Trigonal BaRa2Ga3Si3H3 from first principles

This crystal was derived from RaAlSiH (P3m1; itself a constructed crystal) by replacing 33.3% of the Ra by Ba in an ordered pattern, then replacing Al by Ga.

Method
Structure relaxed by r2SCAN in the program VASP. Also run on that structure: the hybrid HSE06 (VASP). Relaxed separately: PBEsol (VASP).

Computing times, on virtual CPUs of a shared Intel Xeon server
Method | k-points | One run
r2SCAN (VASP) | 4×4×4 | 5.1 min on 2 CPUs
PBEsol (VASP) | 4×4×4 | 3.2 min on 1 CPU
LAK (VASP) | 4×4×4 | 9.5 min on 1 CPU
rMS-RPBEl (VASP) | 4×4×4 | 3.6 min on 2 CPUs
revPBE0 (VASP) | 2×2×2 | 2.4 min on 4 CPUs
HSE06 (VASP) | 2×2×2 | 3.5 min on 4 CPUs
One run is the wall time to compute the 12-atom cell from scratch, at fixed geometry with those k-points, plus any analysis of its bands, orbitals and charges, which differs between methods.

Spin-orbit coupling is left out of the properties listed below, though the crystal holds Ra.

Properties
Property | r2SCAN | HSE06 | PBEsol
Band gap (eV) | 0.87 | 1.12 | 0.52
Formation energy (eV/atom) | −0.457 | n/a | −0.416
Volume per atom (Å³) | 21.66 | n/a | 20.82
Bulk modulus (GPa) | 51 | n/a | 51
Harmonic-mean electron mass (m_e) | 0.385 | n/a | 0.242

In r2SCAN the gap is indirect; the valence edge is mainly Si p and Ga p. revPBE0 typically makes a semiconductor's gap 0.6 eV too wide. The hybrid revPBE0 in the program VASP disagrees on the band gap, giving 1.75 eV.

Stability
At 0 K, PBEsol finds no imaginary vibration at the zone centre.

Structure
data_BaRa2Ga3Si3H3
_symmetry_space_group_name_H-M 'R3'
_symmetry_Int_Tables_number 146
_cell_length_a 7.456
_cell_length_b 7.456
_cell_length_c 16.199
_cell_angle_alpha 90
_cell_angle_beta 90
_cell_angle_gamma 120
loop_
_atom_site_label
_atom_site_fract_x
_atom_site_fract_y
_atom_site_fract_z
H1 0.0011 0.3274 0.0507
Ga1 0.0003 0.3315 0.1574
Si1 0.6655 0.0016 0.1849
Ba1 0 0 0.0054
Ra1 0 0 0.3364
Ra2 0 0 0.6703